Relaxed crystal structures

In6Se7 (P21/m), relaxed in r2SCAN+rVV10:
{"group": "P2_1/m", "cell": {"a": 9.465, "b": 4.065, "c": 17.705, "beta": 100.79}, "sites": [["In", "2e", 0.0172, 0.25, 0.1048], ["In", "2e", 0.0679, 0.25, 0.6253], ["In", "2e", 0.328, 0.25, 0.967], ["In", "2e", 0.4709, 0.25, 0.7725], ["In", "2e", 0.6471, 0.25, 0.4529], ["In", "2e", 0.8187, 0.25, 0.6873], ["Se", "2e", 0.1218, 0.25, 0.8412], ["Se", "2e", 0.1637, 0.25, 0.4938], ["Se", "2e", 0.2429, 0.25, 0.2262], ["Se", "2e", 0.5307, 0.25, 0.0933], ["Se", "2e", 0.5559, 0.25, 0.5926], ["Se", "2e", 0.7539, 0.25, 0.3192], ["Se", "2e", 0.8303, 0.25, 0.9674]]}

In2Se5 (C2/m), relaxed in r2SCAN+rVV10:
{"group": "C2/m", "cell": {"a": 12.684, "b": 3.935, "c": 9.192, "beta": 123.75}, "sites": [["In", "4i", 0.3883, 0, 0.6129], ["Se", "2a", 0, 0, 0], ["Se", "4i", 0.1761, 0, 0.6113], ["Se", "4i", 0.4022, 0, 0.0926]]}

InSe (I4/mmm), relaxed in r2SCAN+rVV10:
{"group": "I4/mmm", "cell": {"a": 4.146, "c": 11.454}, "sites": [["In", "4e", 0, 0, 0.1226], ["Se", "4e", 0, 0, 0.3534]]}

InSe2 (C2/m), relaxed in r2SCAN+rVV10:
{"group": "C2/m", "cell": {"a": 7.285, "b": 3.909, "c": 11.072, "beta": 96.51}, "sites": [["In", "4i", 0.0213, 0, 0.2512], ["Se", "4i", 0.3174, 0, 0.866], ["Se", "4i", 0.4055, 0, 0.4062]]}

In2Se (P-3m1), relaxed in r2SCAN+rVV10:
{"group": "P-3m1", "cell": {"a": 4.099, "c": 5.496}, "sites": [["In", "2d", "1/3", "2/3", 0.3137], ["Se", "1a", 0, 0, 0]]}

In4Se3 (Pnnm), relaxed in r2SCAN+rVV10:
{"group": "Pnnm", "cell": {"a": 12.369, "b": 15.302, "c": 4.099}, "sites": [["In", "4g", 0.0251, 0.1865, 0], ["In", "4g", 0.1048, 0.4253, 0], ["In", "4g", 0.1434, 0.0327, 0], ["In", "4g", 0.1607, 0.7099, 0], ["Se", "4g", 0.3432, 0.4241, 0], ["Se", "4g", 0.3484, 0.0957, 0], ["Se", "4g", 0.3609, 0.7704, 0]]}

In4Se (I4/m), relaxed in r2SCAN+rVV10:
{"group": "I4/m", "cell": {"a": 8.208, "c": 3.774}, "sites": [["In", "8h", 0.2182, 0.4114, 0], ["Se", "2a", 0, 0, 0]]}

In8Se (I4/mmm), relaxed in r2SCAN+rVV10:
{"group": "I4/mmm", "cell": {"a": 11.411, "c": 3.562}, "sites": [["In", "8h", 0.3449, 0.3449, 0], ["In", "8i", 0.3337, 0, 0], ["Se", "2a", 0, 0, 0]]}

InSe3 (P1), relaxed in r2SCAN+rVV10:
{"group": "P1", "cell": {"a": 4.08, "b": 6.962, "c": 8.953, "alpha": 69.69, "beta": 78.94, "gamma": 77.81}, "sites": [["In", "1a", 0, 0, 0], ["In", "1a", 0.4384, 0.7102, 0.3878], ["Se", "1a", 0.03, 0.6368, 0.2178], ["Se", "1a", 0.0359, 0.0206, 0.7051], ["Se", "1a", 0.2864, 0.4695, 0.6763], ["Se", "1a", 0.3289, 0.1021, 0.3473], ["Se", "1a", 0.3964, 0.2156, 0.0603], ["Se", "1a", 0.8138, 0.7211, 0.724]]}

In2Se3 (P61), relaxed in r2SCAN+rVV10:
{"group": "P6_1", "cell": {"a": 7.192, "c": 19.346}, "sites": [["In", "6a", 0.0096, 0.3109, 0], ["In", "6a", 0.0167, 0.6717, 0.1389], ["Se", "6a", 0.0305, 0.6643, 0.3514], ["Se", "6a", 0.0418, 0.6946, 0.0029], ["Se", "6a", 0.0748, 0.346, 0.1462]]}

In2Se5 (Cc), relaxed in r2SCAN+rVV10:
{"group": "Cc", "cell": {"a": 4.091, "b": 15.517, "c": 12.247, "beta": 93.75}, "sites": [["In", "4a", 0, 0.0025, 0], ["In", "4a", 0.0418, 0.3797, 0.6914], ["Se", "4a", 0.0438, 0.0156, 0.2234], ["Se", "4a", 0.0789, 0.311, 0.1004], ["Se", "4a", 0.4053, 0.3442, 0.9498], ["Se", "4a", 0.4631, 0.2765, 0.2478], ["Se", "4a", 0.4907, 0.1058, 0.9705]]}
